Relaxed surfaces of La3Cd3Ir (R-3)

Miller indices refer to the conventional cell with roughly a = 14.6 Å, c = 6.2 Å. A slab's termination, or an adsorbate's site, needn't be the most stable one. Unless it was free, the lattice is the bulk crystal's, which may come from another functional.

A (11-20) slab (12 Cd, 4 Ir and 12 La atoms), relaxed in r2SCAN with the first 10 atoms held:
28
Lattice="6.198 0 0 2.066 8.5857 0 0 0 29.6687" pbc="T T F"
La 5.657 1.928 12.398
Cd 2.464 0.486 13.019
La 5.657 6.036 13.475
La 2.607 3.671 14.122
Cd 2.464 7.294 14.413
Cd 4.53 0.805 15.255
Cd 5.8 3.488 15.681
Cd 3.734 5.584 16.524
La 1.525 0.621 16.815
La 6.739 6.843 17.462
Cd 2.618 5.365 8.02
Cd 3.898 8.021 8.404
Cd 5.735 1.099 9.095
La 5.745 4.828 9.395
La 2.565 2.549 10.013
Cd 5.857 8.069 10.597
La 2.697 6.655 11.105
Ir 1.051 4.295 11.714
Ir 4.154 4.282 11.706
Cd 1.683 3.8 17.88
La 4.653 2.336 18.503
Ir 5.105 8.553 19.244
Ir 8.258 8.583 19.257
La 3.502 6.165 19.877
Cd 6.581 4.874 20.349
La 1.54 1.812 20.813
La 6.629 8.056 21.461
Cd 4.594 3.141 21.704

A (11-20) slab (12 Cd, 4 Ir and 12 La atoms), relaxed in r2SCAN:
28
Lattice="6.198 0 0 2.066 8.5857 0 0 0 30.0848" pbc="T T F"
Cd 3.835 7.989 8.008
Cd 5.718 1.178 8.686
La 5.713 4.936 9.037
La 2.574 2.556 9.648
Cd 5.834 8.103 10.227
La 2.674 6.65 10.678
Ir 1.054 4.31 11.284
Ir 4.161 4.289 11.282
La 5.67 1.921 11.96
Cd 2.444 0.523 12.67
La 5.673 6.058 13.062
La 2.633 3.699 13.719
Cd 2.468 7.284 13.958
Cd 4.534 0.791 14.842
Cd 5.796 3.501 15.243
Cd 3.73 5.595 16.127
La 1.499 0.594 16.366
La 6.723 6.821 17.022
Cd 1.688 3.77 17.415
La 4.66 2.372 18.125
Ir 6.169 0.004 18.802
Ir 5.144 8.569 18.8
La 3.524 6.228 19.406
Cd 6.562 4.775 19.858
La 1.558 1.737 20.437
La 6.683 7.942 21.048
Cd 4.612 3.115 21.398
Cd 2.363 4.889 22.077

A (10-10) slab (18 Cd, 6 Ir and 18 La atoms), relaxed in r2SCAN:
42
Lattice="6.198 0 0 0 14.8708 0 0 0 28.9548" pbc="T T F"
La 4.58 6.675 8.033
La 1.515 9.213 8.58
Cd 5.884 12.398 9.209
Cd 4.548 3.347 9.512
La 1.536 5.008 9.618
Cd 2.365 1.352 9.737
Ir 0.003 7.423 10.128
Ir 3.057 7.443 10.143
Cd 3.522 13.557 10.509
La 4.706 9.841 10.769
Cd 1.685 11.279 11.147
Cd 0.385 2.718 11.624
La 4.689 5.696 11.942
La 0.47 14.246 12.105
La 1.515 8.12 12.578
La 3.539 1.676 12.712
Cd 1.692 4.834 13.221
Cd 0.363 10.944 13.76
La 3.593 12.496 13.815
Cd 4.524 8.72 13.949
Ir 2.066 0 14.477
Ir 5.165 0 14.477
Cd 5.806 6.15 15.006
La 0.539 2.375 15.14
Cd 3.769 3.927 15.195
Cd 2.44 10.037 15.734
La 0.593 13.195 16.242
La 2.617 6.751 16.377
La 3.662 0.625 16.849
La 5.641 9.175 17.013
Cd 3.747 12.153 17.33
Cd 2.447 3.592 17.807
La 5.624 5.03 18.186
Cd 0.61 1.314 18.446
Ir 1.075 7.428 18.811
Ir 4.129 7.448 18.827
Cd 1.767 13.518 19.218
La 2.596 9.863 19.337
Cd 5.781 11.523 19.443
Cd 4.446 2.473 19.746
La 2.617 5.658 20.375
La 5.75 8.196 20.922

A (41-50) slab (24 Cd, 8 Ir and 24 La atoms), relaxed in r2SCAN:
56
Lattice="6.198 0 0 -2.066 22.7156 0 0 0 28.9596" pbc="T T F"
La 2.483 12.776 8.036
Cd 0.261 7.329 8.67
Cd 2.487 9.244 8.813
La -0.576 15.157 9.08
La -0.565 10.844 9.269
Ir 4.104 13.088 10.242
Ir 0.968 13.111 10.261
Cd 3.806 18.113 10.308
La 4.647 4.716 10.63
Cd 4.475 8.112 10.754
La 2.622 15.322 11.361
Cd 4.58 1.007 11.551
La 1.458 6.884 11.607
Cd 0.35 21.731 11.561
La 2.595 11.002 11.651
Cd 1.461 18.977 11.846
La 1.576 2.621 11.963
Cd -0.396 16.622 12.02
Cd -0.393 9.874 12.714
La -0.572 13.24 12.775
Ir 3.086 4.843 12.946
Ir 0.017 4.836 12.959
La -1.594 19.341 13.511
Cd -1.716 22.685 13.533
La 4.675 7.065 14.09
Cd 2.457 13.551 14.232
La 4.709 2.853 14.359
Cd 1.707 8.567 14.449
Cd 4.491 15.771 14.511
La 1.489 21.485 14.601
Cd 3.741 10.787 14.728
La 1.523 17.273 14.869
Cd 1.716 1.653 15.427
La 1.594 4.997 15.449
Ir -0.017 19.502 16
Ir 3.112 19.495 16.013
La 0.572 11.098 16.185
Cd 0.393 14.464 16.246
Cd 0.396 7.716 16.94
La -1.576 21.717 16.997
Cd 4.737 5.361 17.113
La 3.603 13.336 17.308
Cd 3.684 0.616 17.409
Cd 5.848 2.607 17.399
La -1.458 17.454 17.352
La 3.576 9.016 17.598
Cd 1.723 16.226 18.205
La 1.551 19.622 18.33
Cd 2.392 6.225 18.652
Ir -0.968 11.227 18.698
Ir 2.094 11.25 18.717
La 0.565 13.494 19.691
La 0.576 9.181 19.88
Cd 3.711 15.094 20.146
Cd -0.261 17.009 20.289
La 3.715 11.562 20.923

A (14-50) slab (24 Cd, 8 Ir and 24 La atoms), relaxed in r2SCAN:
56
Lattice="6.198 0 0 2.066 22.7156 0 0 0 28.4701" pbc="T T F"
La 2.512 14.992 8.076
La 5.646 17.608 8.132
Cd 3.817 20.832 8.146
Cd 7.764 22.299 9.302
La 5.668 13.658 9.971
Ir 4.144 16.129 9.984
Ir 7.184 16.153 9.999
La 2.644 18.602 10.144
Cd 2.495 12.044 10.164
Cd 5.829 20.169 10.223
La 2.59 0.544 10.682
Cd 6.503 10.147 10.743
La 5.718 3.005 10.834
Cd 3.751 6.243 10.882
Cd 1.463 7.687 11.977
La 2.619 14.815 12.112
La 5.653 17.328 12.247
Cd 4.49 11.832 12.388
La 7.742 21.917 12.597
Ir 1.065 1.696 12.791
Ir 4.197 1.695 12.78
Cd 4.501 20.355 12.84
Cd 5.829 5.572 12.935
La 2.67 4.114 13.045
La 4.557 8.642 13.399
Cd 5.811 14.231 13.531
Cd 2.474 18.197 13.461
La 1.428 11.016 13.627
La 2.704 0.342 14.843
Cd 6.585 19.843 14.939
Cd 3.724 15.876 15.01
La 5.773 2.716 15.071
La 1.462 7.243 15.425
Cd 4.501 5.786 15.535
Cd 1.697 13.719 15.63
Ir 3.067 9.662 15.679
Ir 6.133 9.663 15.69
La 4.654 12.157 15.874
Cd 7.906 22.241 16.082
La 6.743 16.745 16.223
La 3.579 19.258 16.358
Cd 2.669 3.67 16.493
Cd 6.579 5.115 17.588
La 4.612 8.353 17.636
Cd 3.827 1.211 17.727
La 1.542 10.814 17.788
Cd 6.567 13.904 18.247
La 3.554 15.471 18.326
Cd 3.703 22.029 18.306
Ir 2.054 17.944 18.486
Ir 5.212 17.92 18.471
La 6.728 20.416 18.499
Cd 4.632 11.774 19.168
Cd 2.381 13.242 20.324
La 6.75 16.465 20.338
La 3.686 19.082 20.394
